Relaxed structures from a DFT study of interstitial Cl in amorphous Ga-Zn oxide (Ga:Zn = 2:1)

They can include metastable forms and reference structures, such as a clean host or a free molecule. Learned potentials proposed many of the starting structures, and made any amorphous part.

A periodic cell (ClGa48O96Zn24, charge -1), relaxed in r2SCAN:
169
Lattice="12.7739 0 0 0 12.7739 0 0 0 12.7739" pbc="T T T"
Ga 8.936 1.66 0.12
Ga 0.845 4.569 0.134
O 5.383 9.947 0.134
O 7.094 4.93 0.409
O 2.857 11.62 0.476
Ga 4.711 11.643 0.461
Ga 3.561 5.561 0.56
Ga 9.187 11.483 0.567
Ga 4.218 8.556 0.722
O 10.795 8.005 0.82
Zn 3.505 2.904 0.925
O 0.108 10.085 1.02
Ga 1.976 10.062 0.999
Ga 6.963 9.09 1.119
O 12.649 0.823 1.209
Ga 11.466 6.332 1.167
O 9.787 0.316 1.303
Zn 1.699 0.18 1.355
O 7.844 2.427 1.484
O 2.189 4.558 1.489
O 7.842 10.655 1.455
O 12.593 3.896 1.749
O 10.107 5.15 1.73
Zn 8.345 5.952 1.687
O 2.997 1.409 1.792
Ga 6.518 3.799 1.792
O 8.197 7.846 1.996
O 5.357 12.451 1.966
O 5.571 8.391 2.148
Ga 9.769 8.678 2.244
O 3 8.958 2.24
O 10.413 10.378 2.261
Ga 11.25 0.762 2.365
O 4.228 5.921 2.38
O 5.033 3.068 2.515
O 12.605 6.537 2.56
Ga 12.315 10.737 2.742
O 1.324 11.512 2.718
Ga 11.075 3.928 2.801
Zn 4.43 1.177 3.033
O 7.004 5.182 3.023
Ga 8.507 1.763 3.106
O 10.337 2.239 3.067
Ga 1.04 4.583 3.087
Zn 3.013 7.224 3.236
Ga 6.457 12.003 3.345
Zn 6.024 6.937 3.379
Zn 3.996 4.401 3.594
Zn 4.546 9.465 3.643
O 11.476 12.229 3.611
O 8.156 12.767 3.55
Zn 9.586 11.455 3.754
O 10.346 7.936 3.865
O 2.306 3.476 3.959
Ga 12.182 7.551 3.996
O 12.765 9.348 3.967
O 1.772 6.065 4.105
O 6.182 10.396 4.086
O 12.203 4.132 4.287
Ga 2.119 11.916 4.29
O 7.615 2.597 4.432
O 5.519 0.424 4.552
O 4.47 7.594 4.644
O 3.417 10.689 4.748
O 2.794 0.776 4.756
Zn 7.24 4.446 4.781
Cl 9.666 5.221 4.76
O 7.336 7.647 4.837
Ga 9.081 7.376 5.096
Ga 1.954 2.376 5.325
Zn 7.28 9.542 5.311
O 9.081 10.375 5.273
O 4.82 4.783 5.49
Zn 7.071 1.143 5.558
O 0.773 11.645 5.565
Ga 0.238 9.857 5.732
O 0.228 1.856 5.831
Ga 1.212 5.96 5.836
O 12.525 7.123 5.768
Zn 4.275 0.464 6.121
Ga 11.953 3.524 6.057
Ga 4.412 6.565 6.157
Ga 12.702 0.191 6.512
O 10.205 2.65 6.451
O 0.9 4.319 6.54
Ga 3.249 10.31 6.523
O 7.603 4.65 6.605
O 1.702 9.298 6.617
O 8.209 0.103 6.721
Ga 4.81 3.398 6.747
Ga 10.167 10.867 6.66
O 10.912 12.573 6.686
O 3.135 2.619 6.771
O 11.561 9.711 6.769
O 2.656 6.524 6.881
O 9.481 7.73 6.863
O 5.702 1.726 6.963
Ga 9.633 1.104 7.286
Ga 9.257 4.143 7.333
Zn 11.449 7.771 7.386
O 3.957 8.884 7.412
O 6.857 9.588 7.391
O 3.434 11.951 7.365
O 11.133 4.714 7.45
O 5.685 6.781 7.59
Ga 2.156 8.025 7.96
Ga 8.485 8.782 7.966
Zn 7.51 11.589 8.019
Zn 2.063 3.673 8.053
Ga 6.758 5.334 8.185
Ga 5.513 8.537 8.236
O 9.209 10.479 8.236
O 5.582 3.934 8.311
O 0.533 12.701 8.26
O 8.357 2.541 8.399
O 0.317 8.127 8.572
Ga 6.501 2.01 8.698
O 0.466 2.857 8.811
O 8.522 5.259 8.796
Ga 2.266 12.138 8.829
Ga 12.1 4.257 8.987
O 10.281 0.914 9.122
O 6.825 0.156 9.216
O 10.693 7.274 9.37
Ga 11.887 0.02 9.527
O 2.122 10.442 9.523
O 3.024 4.367 9.575
O 2.756 7.473 9.631
O 7.958 7.989 9.551
Zn 0.267 9.897 9.635
O 11.515 11.034 9.683
O 0.366 5.619 9.76
O 2.707 0.786 9.891
Ga 9.496 2.422 9.893
Ga 9.15 6.539 9.944
O 5.259 9.01 9.977
O 10.739 3.732 10.099
Ga 12.36 7.245 10.112
Zn 1.283 2.026 10.336
O 5.607 2.286 10.293
Ga 2.217 5.832 10.283
Zn 9.737 10.677 10.282
Zn 4.727 4.018 10.486
O 6.364 5.289 10.5
Zn 4.383 0.916 10.637
Zn 3.256 9.132 10.608
O 7.744 10.673 10.559
Ga 6.887 9.082 10.813
O 12.603 0.742 11.011
Ga 7.018 12.353 10.963
O 12.555 8.679 11.216
O 8.322 2.701 11.316
Ga 7.683 4.422 11.465
O 9.12 5.626 11.538
O 5.355 12.483 11.716
O 8.42 0.05 12.048
O 0.851 2.956 12.019
Zn 10.634 4.396 11.964
O 2.061 5.778 12.085
Zn 6.188 6.482 12.077
O 10.226 10.474 12.182
O 7.244 8.102 12.277
O 12.088 5.607 12.385
O 2.714 9.026 12.422
Ga 12.261 1.79 12.479
O 4.368 4.059 12.506
O 4.474 6.984 12.586
Ga 11.634 9.365 12.626
O 10.592 2.545 12.663

A periodic cell (ClGa48O96Zn24, charge -1), relaxed in HSE06:
169
Lattice="12.7739 0 0 0 12.7739 0 0 0 12.7739" pbc="T T T"
Ga 8.933 1.655 0.114
Ga 0.845 4.561 0.14
O 5.385 9.948 0.152
O 7.104 4.916 0.414
O 2.867 11.606 0.497
Ga 4.717 11.642 0.467
Ga 3.56 5.555 0.558
Ga 9.189 11.481 0.553
Ga 4.226 8.554 0.727
O 10.808 7.998 0.823
Zn 3.485 2.923 0.958
Ga 1.986 10.049 0.994
O 0.123 10.078 1.026
Ga 6.965 9.076 1.11
O 12.649 0.822 1.205
Ga 11.473 6.326 1.185
O 9.785 0.309 1.296
Zn 1.702 0.172 1.369
O 7.88 10.615 1.441
O 7.843 2.415 1.479
O 2.187 4.551 1.489
Zn 8.353 5.94 1.689
O 3.021 1.385 1.778
Ga 6.525 3.793 1.793
O 12.601 3.898 1.765
O 10.118 5.148 1.755
O 8.208 7.835 1.974
O 5.39 12.45 1.957
O 5.579 8.386 2.147
Ga 9.768 8.678 2.228
O 3.005 8.952 2.236
O 10.434 10.364 2.262
Ga 11.25 0.75 2.353
O 4.218 5.911 2.377
O 5.042 3.074 2.52
O 12.602 6.548 2.575
Ga 12.323 10.732 2.746
O 1.319 11.518 2.734
Ga 11.083 3.915 2.805
Zn 4.463 1.178 3.005
O 10.34 2.228 3.048
O 7.009 5.178 3.02
Ga 8.517 1.737 3.086
Ga 1.044 4.569 3.096
Zn 3.013 7.211 3.233
Zn 6.029 6.941 3.383
Ga 6.45 12.004 3.361
O 8.154 12.751 3.533
Zn 3.996 4.402 3.606
O 11.473 12.225 3.598
Zn 4.536 9.46 3.65
Zn 9.589 11.442 3.742
O 10.339 7.948 3.858
O 2.304 3.461 3.96
Ga 12.168 7.564 3.998
O 12.765 9.352 3.978
O 1.773 6.046 4.106
O 6.165 10.402 4.093
O 12.197 4.116 4.293
Ga 2.112 11.917 4.303
O 7.638 2.577 4.409
O 5.517 0.425 4.553
O 4.464 7.588 4.642
O 2.782 0.771 4.779
Zn 7.32 4.427 4.752
Cl 9.699 5.248 4.776
O 7.347 7.659 4.827
O 3.403 10.689 4.762
Ga 9.085 7.393 5.095
Ga 1.953 2.372 5.333
Zn 7.276 9.55 5.308
O 9.077 10.389 5.277
O 4.788 4.787 5.505
Zn 7.062 1.156 5.557
O 0.762 11.651 5.571
Ga 0.239 9.864 5.737
Ga 1.203 5.963 5.83
O 12.523 7.128 5.761
O 0.231 1.862 5.852
Zn 4.266 0.472 6.125
Ga 11.954 3.524 6.064
Ga 4.395 6.564 6.153
Ga 12.699 0.195 6.519
O 10.206 2.651 6.454
O 0.889 4.333 6.546
Ga 3.242 10.317 6.534
O 7.623 4.641 6.581
O 1.692 9.319 6.638
O 8.207 0.126 6.726
Ga 10.164 10.87 6.66
O 10.911 12.573 6.689
O 3.129 2.631 6.775
Ga 4.801 3.405 6.754
O 11.555 9.718 6.755
O 2.641 6.545 6.869
O 9.473 7.755 6.857
O 5.695 1.737 6.962
Ga 9.639 1.108 7.282
Ga 9.262 4.138 7.338
Zn 11.443 7.785 7.378
O 3.95 8.89 7.413
O 6.854 9.588 7.391
O 3.43 11.953 7.376
O 11.131 4.697 7.461
O 5.683 6.788 7.569
Ga 2.145 8.03 7.959
Ga 8.479 8.794 7.965
Zn 7.516 11.606 8.018
Zn 2.061 3.687 8.057
Ga 6.764 5.34 8.129
Ga 5.508 8.539 8.223
O 9.204 10.487 8.231
O 5.601 3.944 8.295
O 0.528 12.711 8.265
O 8.356 2.554 8.403
O 0.306 8.137 8.567
Ga 6.501 2.018 8.693
O 0.477 2.877 8.833
O 8.509 5.282 8.767
Ga 2.26 12.144 8.834
Ga 12.102 4.263 8.996
O 10.281 0.926 9.115
O 6.829 0.163 9.224
O 10.683 7.269 9.367
Ga 11.879 0.024 9.523
O 7.967 7.997 9.546
O 2.114 10.456 9.534
O 3.037 4.407 9.562
O 2.731 7.482 9.631
Zn 0.264 9.903 9.647
O 11.51 11.043 9.679
O 0.354 5.632 9.77
O 2.702 0.774 9.909
Ga 9.493 2.425 9.89
Ga 9.14 6.536 9.934
O 5.267 9.005 9.964
O 10.735 3.73 10.092
Ga 12.35 7.26 10.094
Zn 1.273 2.012 10.345
O 5.582 2.288 10.264
Ga 2.207 5.843 10.289
Zn 9.742 10.67 10.289
Zn 4.727 4.028 10.491
O 6.365 5.277 10.519
Zn 4.389 0.904 10.637
Zn 3.254 9.137 10.602
O 7.745 10.668 10.563
Ga 6.891 9.075 10.8
O 12.584 0.745 11.007
Ga 7.018 12.345 10.964
O 12.54 8.678 11.214
O 8.323 2.698 11.313
Ga 7.68 4.415 11.47
O 9.117 5.613 11.518
O 5.359 12.473 11.717
O 8.416 0.045 12.049
O 0.844 2.948 12.03
Zn 10.636 4.394 11.954
O 2.059 5.765 12.088
Zn 6.178 6.471 12.08
O 10.244 10.474 12.186
O 7.224 8.099 12.265
O 12.087 5.587 12.413
O 2.729 9.026 12.422
Ga 12.255 1.784 12.478
O 4.36 4.055 12.513
O 4.471 6.98 12.6
Ga 11.643 9.361 12.638
O 10.588 2.536 12.653

A periodic cell (Ga48O96Zn24), relaxed in r2SCAN:
168
Lattice="12.7739 0 0 0 12.7739 0 0 0 12.7739" pbc="T T T"
Ga 8.923 1.653 0.108
Ga 0.841 4.551 0.137
O 5.369 9.936 0.12
O 7.09 4.92 0.376
Ga 4.673 11.636 0.404
O 2.819 11.596 0.467
Ga 3.553 5.574 0.603
Ga 9.094 11.48 0.579
Ga 4.2 8.554 0.737
O 10.766 7.913 0.97
Ga 1.935 10.045 1.043
Zn 3.405 2.929 1.084
O 0.053 10.028 1.066
O 12.629 0.809 1.204
Ga 6.956 9.103 1.172
O 9.764 0.294 1.3
Ga 11.464 6.244 1.26
Zn 1.669 0.143 1.363
O 7.822 2.425 1.476
O 2.152 4.595 1.512
O 7.737 10.732 1.529
Zn 8.331 5.964 1.701
Ga 6.459 3.784 1.763
O 12.571 3.883 1.813
O 2.962 1.36 1.855
O 10.063 5.134 1.877
O 5.361 12.435 1.896
O 8.154 7.845 2.051
O 5.552 8.367 2.149
O 2.994 8.956 2.266
Ga 11.238 0.709 2.36
O 4.215 5.923 2.41
O 10.362 10.211 2.431
Ga 9.771 8.501 2.476
O 5.009 3.059 2.564
O 12.654 6.487 2.613
O 1.296 11.44 2.724
Ga 11.05 3.865 2.846
Ga 12.271 10.643 2.788
Zn 4.455 1.113 3.013
O 7.015 5.16 2.982
Ga 8.491 1.729 3.088
O 10.324 2.183 3.084
Ga 0.988 4.694 3.109
Ga 6.504 11.893 3.21
Zn 3.015 7.248 3.284
Zn 6.029 6.943 3.429
Zn 3.965 4.415 3.637
O 11.461 12.179 3.595
O 8.147 12.75 3.558
Zn 4.549 9.469 3.667
Zn 9.578 11.438 3.802
O 2.233 3.517 3.948
O 10.256 7.485 4.003
O 12.641 9.249 4.029
Ga 12.142 7.413 4.106
O 6.23 10.332 4.06
O 1.782 6.106 4.182
Ga 2.099 11.915 4.278
O 12.001 4.322 4.367
O 5.52 0.318 4.484
O 7.638 2.551 4.47
Zn 7.536 4.401 4.641
O 4.472 7.612 4.686
O 3.421 10.708 4.743
O 2.771 0.773 4.774
O 7.339 7.55 4.886
Ga 1.955 2.394 5.32
Ga 8.998 6.993 5.347
Zn 7.367 9.453 5.253
O 9.088 10.384 5.325
Zn 7.045 1.007 5.49
O 4.839 4.825 5.47
O 0.752 11.621 5.551
O 8.849 5.172 5.738
O 0.222 1.86 5.799
Ga 0.209 9.832 5.755
Ga 1.242 5.965 5.917
O 12.536 7.097 5.879
Zn 4.28 0.4 6.068
Ga 11.983 3.541 6.064
Ga 4.411 6.576 6.194
O 10.262 2.7 6.443
Ga 12.7 0.189 6.489
O 0.945 4.284 6.524
Ga 3.22 10.313 6.508
Ga 4.851 3.372 6.634
O 1.693 9.272 6.601
O 8.223 0.131 6.721
O 3.163 2.66 6.745
Ga 10.17 10.873 6.709
O 10.907 12.589 6.668
O 5.678 1.669 6.893
O 9.488 7.785 6.94
O 11.579 9.743 6.859
O 2.674 6.527 6.961
Ga 9.648 1.15 7.239
Ga 9.41 4.263 7.281
Zn 11.452 7.803 7.449
O 3.934 8.919 7.436
O 6.841 9.624 7.401
O 3.405 11.946 7.36
O 11.236 4.767 7.476
O 5.643 6.819 7.682
O 5.975 3.924 7.956
Ga 2.156 8.066 8.002
Ga 8.451 8.826 7.996
Zn 7.517 11.623 8.006
Zn 2.135 3.678 8.065
O 8.41 2.63 8.3
Ga 5.492 8.62 8.259
O 9.198 10.509 8.285
O 0.505 12.703 8.253
O 8.413 5.379 8.534
Ga 6.547 2.059 8.583
Ga 6.551 5.493 8.615
O 0.331 8.16 8.645
Ga 2.239 12.132 8.82
O 0.551 2.893 8.852
Ga 12.167 4.272 9.009
O 10.266 0.926 9.089
O 6.861 0.223 9.206
O 10.726 7.199 9.362
Ga 11.857 0.017 9.513
O 3.17 4.474 9.51
O 7.925 7.972 9.568
O 2.094 10.452 9.556
O 2.776 7.518 9.668
Zn 0.243 9.906 9.735
Ga 9.494 2.436 9.834
O 0.409 5.627 9.81
Ga 9.143 6.514 9.826
O 11.49 11.042 9.765
O 2.704 0.779 9.874
O 10.734 3.753 10.045
O 5.246 9.042 10.013
O 5.54 2.376 10.118
Ga 12.372 7.243 10.153
Ga 2.266 5.868 10.275
Zn 9.721 10.67 10.345
Zn 1.274 1.975 10.365
Zn 4.426 0.914 10.514
O 6.313 5.285 10.498
O 7.727 10.675 10.582
Zn 4.597 3.944 10.7
Zn 3.242 9.175 10.652
Ga 6.864 9.093 10.861
Ga 7.008 12.362 10.938
O 12.558 0.76 10.998
O 8.294 2.671 11.258
O 12.459 8.659 11.287
O 9.083 5.574 11.406
Ga 7.666 4.381 11.459
O 5.33 12.493 11.659
Zn 10.636 4.396 11.899
O 0.844 2.932 12.048
O 8.385 0.046 12.059
O 2.1 5.706 12.07
Zn 6.223 6.509 12.193
O 7.27 8.12 12.321
O 10.135 10.402 12.272
O 12.065 5.57 12.442
Ga 12.232 1.782 12.485
O 2.679 9.002 12.46
O 10.562 2.56 12.649
O 4.395 4.022 12.641
O 4.472 6.972 12.588
Ga 11.539 9.284 12.733
